Relaxed structures from a DFT study of these cases:
- rutile TiO2 with 1 Y for Ti and 1 Cl for O in 8 formula units; lowest arrangement found, stress-free
- anatase TiO2 with 1 Y for Ti and 1 Cl for O in 8 formula units; lowest arrangement found, stress-free
- α-PbO2-type TiO2 with 1 Y for Ti and 1 Cl for O in 8 formula units; lowest arrangement found, stress-free

They can include metastable forms, forms that only their symmetry keeps from distorting, and reference structures, such as a clean host or a free molecule. Many lattices were held, and may come from another functional. Learned potentials proposed many of the starting structures, and made any amorphous part.

A crystal, started in the rutile structure (Ti7YO15Cl), loosely relaxed in PBEsol with the lattice free:
{"group": "Cm", "cell": {"a": 14.045, "b": 6.429, "c": 7.162, "beta": 119.7}, "sites": [["Cl", "2a", 0.2529, 0.5, 0.4449], ["O", "2a", 0.0033, 0.5, 0.1538], ["O", "2a", 0.0039, 0, 0.6708], ["O", "2a", 0.0273, 0, 0.3336], ["O", "2a", 0.2579, 0, 0.5769], ["O", "2a", 0.2581, 0, 0.9343], ["O", "2a", 0.2661, 0.5, 0.0735], ["O", "2a", 0.4939, 0, 0.7804], ["O", "4b", 0.1098, 0.2009, 0.0698], ["O", "4b", 0.1381, 0.3068, 0.6529], ["O", "4b", 0.3789, 0.3081, 0.8745], ["O", "4b", 0.4048, 0.2014, 0.3824], ["Ti", "2a", 0.0121, 0.5, 0.5421], ["Ti", "2a", 0.104, 0.5, 0.0725], ["Ti", "2a", 0.1402, 0, 0.6254], ["Ti", "2a", 0.2607, 0.5, 0.8131], ["Ti", "2a", 0.3713, 0, 0.8826], ["Ti", "2a", 0.4052, 0.5, 0.3514], ["Ti", "2a", 0.4998, 0.5, 0.9198], ["Y", "2a", 0.2549, 0, 0.2568]]}

A crystal, started in the rutile structure (Ti7YO15Cl), relaxed in PBEsol with the lattice free:
{"group": "Cm", "cell": {"a": 9.61, "b": 12.111, "c": 6.439, "beta": 132.01}, "sites": [["Cl", "2a", 0.0419, 0.5, 0.2708], ["O", "2a", 0.0551, 0, 0.3027], ["O", "2a", 0.4098, 0, 0.6568], ["O", "2a", 0.4247, 0.5, 0.6734], ["O", "4b", 0.0659, 0.2527, 0.3119], ["O", "4b", 0.2257, 0.1216, 0.7814], ["O", "4b", 0.2322, 0.1209, 0.1711], ["O", "4b", 0.2629, 0.3549, 0.813], ["O", "4b", 0.2716, 0.35, 0.222], ["O", "4b", 0.427, 0.231, 0.681], ["Ti", "2a", 0.1837, 0, 0.9265], ["Ti", "4b", 0.2328, 0.1161, 0.477], ["Ti", "4b", 0.2879, 0.3507, 0.5406], ["Ti", "4b", 0.3073, 0.2426, 0.0543], ["Y", "2a", 0.2219, 0.5, 0.9836]]}

A crystal, started in the rutile structure (Ti7YO15Cl), relaxed in r2SCAN+rVV10 with the lattice free:
{"group": "Cm", "cell": {"a": 9.583, "b": 12.181, "c": 6.435, "beta": 132.18}, "sites": [["Cl", "2a", 0.0376, 0, 0.2904], ["O", "2a", 0.0509, 0.5, 0.3028], ["O", "2a", 0.4055, 0.5, 0.6575], ["O", "2a", 0.4213, 0, 0.6731], ["O", "4b", 0.0609, 0.2475, 0.3129], ["O", "4b", 0.2232, 0.3786, 0.1672], ["O", "4b", 0.2235, 0.3786, 0.7834], ["O", "4b", 0.263, 0.1475, 0.2156], ["O", "4b", 0.2635, 0.1477, 0.8145], ["O", "4b", 0.4257, 0.269, 0.6773], ["Ti", "2a", 0.1804, 0.5, 0.9325], ["Ti", "4b", 0.2285, 0.3839, 0.4805], ["Ti", "4b", 0.2849, 0.1501, 0.5366], ["Ti", "4b", 0.3001, 0.2572, 0.052], ["Y", "2a", 0.2194, 0, 0.9707]]}

A crystal, started in the rutile structure (Ti7YO15Cl), relaxed in LDA with the lattice free:
{"group": "Cm", "cell": {"a": 9.468, "b": 12.056, "c": 6.39, "beta": 132.4}, "sites": [["Cl", "2a", 0.0417, 0.5, 0.2617], ["O", "2a", 0.0542, 0, 0.3008], ["O", "2a", 0.4113, 0, 0.6576], ["O", "2a", 0.423, 0.5, 0.6719], ["O", "4b", 0.0654, 0.253, 0.3099], ["O", "4b", 0.223, 0.1216, 0.7772], ["O", "4b", 0.2322, 0.1207, 0.171], ["O", "4b", 0.2603, 0.3563, 0.8102], ["O", "4b", 0.2737, 0.3489, 0.2259], ["O", "4b", 0.4329, 0.2306, 0.6893], ["Ti", "2a", 0.1859, 0, 0.9301], ["Ti", "4b", 0.2334, 0.1167, 0.4783], ["Ti", "4b", 0.2893, 0.3506, 0.5432], ["Ti", "4b", 0.3013, 0.2429, 0.0469], ["Y", "2a", 0.2248, 0.5, 0.9927]]}

A crystal, started in the columbite structure (1 Cl, 15 O, 7 Ti and 1 Y atoms), relaxed in PBEsol with the lattice free:
24
Lattice="-0.1047 0.0015 4.9865 4.5707 5.4084 -0.0952 -5.0388 5.796 0.0987" pbc="T T T"
O -0.925 5.261 0.26
O -1.31 2.104 0.418
O 3.43 4.752 0.422
O -1.762 7.868 0.379
Ti -0.104 7.043 0.664
Ti -0.229 0.899 1.253
Y -2.541 4.142 1.277
Ti 2.174 3.689 1.38
O 1.048 7.604 1.991
O 1.118 2.026 2.143
O 0.959 4.73 2.17
O -4.196 5.078 2.403
Cl -1.473 6.341 2.703
O 3.389 6.104 2.839
O -1.887 9.105 3.039
O -1.462 3.521 3.15
Ti 2.238 7.291 3.529
Ti -0.063 4.597 3.795
Ti -0.509 10.134 3.823
Ti -3.141 7.7 3.967
O 0.962 6.226 4.399
O 0.517 8.765 4.611
O 1.008 3.328 4.675
O -4.073 6.27 4.84

A crystal, started in the columbite structure (1 Cl, 15 O, 7 Ti and 1 Y atoms), loosely relaxed in r2SCAN+rVV10 with the lattice free:
24
Lattice="-0.1058 0.0031 4.9953 4.583 5.4176 -0.0944 -5.0258 5.7835 0.1019" pbc="T T T"
O -0.91 5.255 0.253
O -1.303 2.109 0.424
O 3.439 4.766 0.423
O -1.74 7.866 0.38
Ti -0.081 7.035 0.667
Ti -0.228 0.903 1.266
Y -2.53 4.143 1.271
Ti 2.182 3.699 1.379
O 1.06 7.608 1.998
O 1.112 2.039 2.156
O 0.968 4.744 2.164
O -4.191 5.073 2.417
Cl -1.463 6.34 2.712
O 3.397 6.114 2.851
O -1.87 9.104 3.043
O -1.448 3.513 3.155
Ti 2.244 7.301 3.543
Ti -0.05 4.591 3.797
Ti -0.498 10.128 3.831
Ti -3.126 7.679 3.981
O 0.988 6.214 4.418
O 0.543 8.756 4.607
O 1.014 3.325 4.683
O -4.05 6.254 4.863

A crystal, started in the columbite structure (1 Cl, 15 O, 7 Ti and 1 Y atoms), loosely relaxed in LDA with the lattice free:
24
Lattice="-0.1021 0.0113 4.9403 4.5564 5.3639 -0.0815 -4.9624 5.6975 0.1081" pbc="T T T"
O -0.899 5.198 0.255
O -1.295 2.084 0.428
O 3.429 4.713 0.42
O -1.705 7.772 0.4
Ti -0.053 6.941 0.682
Y -2.499 4.084 1.25
Ti -0.205 0.889 1.266
Ti 2.175 3.661 1.358
O 1.078 7.524 2.003
O 1.114 2.023 2.129
O 0.963 4.713 2.134
O -4.132 5.009 2.385
Cl -1.425 6.268 2.681
O 3.397 6.042 2.844
O -1.827 8.988 3.028
O -1.435 3.482 3.122
Ti 2.242 7.232 3.529
Ti -0.041 4.549 3.75
Ti -0.47 10.015 3.81
Ti -3.064 7.58 3.952
O 1.004 6.131 4.383
O 1.01 3.293 4.642
O 0.562 8.634 4.574
O -3.978 6.154 4.823
